Relaxed structures from a DFT study of gaseous SiF3(NH3); name: amminetrifluorosilicon

They can include metastable forms and fragments. An ion may have rearranged or come apart. Learned potentials proposed many of the starting structures.

The neutral form of SiF3(NH3) (3 F, 3 H, 1 N and 1 Si atoms, doublet), relaxed in ωB97X-D3(BJ):
8
pbc="F F F"
Si 1.018 -0.262 0.284
F 2.526 -0.641 0.739
F 0.171 -0.764 1.564
F 1.064 1.35 0.353
N -0.959 0.038 -0.636
H -0.878 0.502 -1.535
H -1.438 -0.847 -0.76
H -1.503 0.624 -0.009

The cation of SiF3(NH3) (3 F, 3 H, 1 N and 1 Si atoms, charge +1, singlet), relaxed in ωB97X-D3(BJ):
8
pbc="F F F"
Si 0.66 0.324 0.566
F 1.933 -0.44 0.122
F 0.15 -0.047 1.981
F 0.686 1.845 0.27
N -0.654 -0.321 -0.561
H -0.441 -0.124 -1.545
H -0.765 -1.337 -0.473
H -1.568 0.1 -0.36

The anion of SiF3(NH3) (3 F, 3 H, 1 N and 1 Si atoms, charge -1, singlet), relaxed in ωB97X-D3(BJ):
8
pbc="F F F"
Si 1.088 -0.699 -1.558
F -0.59 -0.784 -1.585
F 1.188 0.914 -1.103
F 1.285 -1.343 -0.019
N -0.923 0.582 1.321
H -0.356 1.294 0.868
H -0.245 -0.147 1.532
H -1.447 0.183 0.545
